Relaxed crystal structures

RbK2Mg2F7 (I4/mmm), relaxed in r2SCAN:
{"group": "I4/mmm", "cell": {"a": 4.008, "c": 21.231}, "sites": [["Rb", "2a", 0, 0, 0], ["K", "4e", 0, 0, 0.1866], ["Mg", "4e", 0, 0, 0.4034], ["F", "2b", 0, 0, 0.5], ["F", "4e", 0, 0, 0.31], ["F", "8g", 0, 0.5, 0.0968]]}

MgBe5P4 (R3m), relaxed in r2SCAN:
{"group": "R3m", "cell": {"a": 3.623, "c": 36.488}, "sites": [["Mg", "3a", 0, 0, 0], ["P", "3a", 0, 0, 0.3757], ["P", "3a", 0, 0, 0.788], ["P", "3a", 0, 0, 0.2036], ["P", "3a", 0, 0, 0.6176], ["Be", "3a", 0, 0, 0.7285], ["Be", "3a", 0, 0, 0.4397], ["Be", "3a", 0, 0, 0.8441], ["Be", "3a", 0, 0, 0.5593], ["Be", "3a", 0, 0, 0.2662]]}
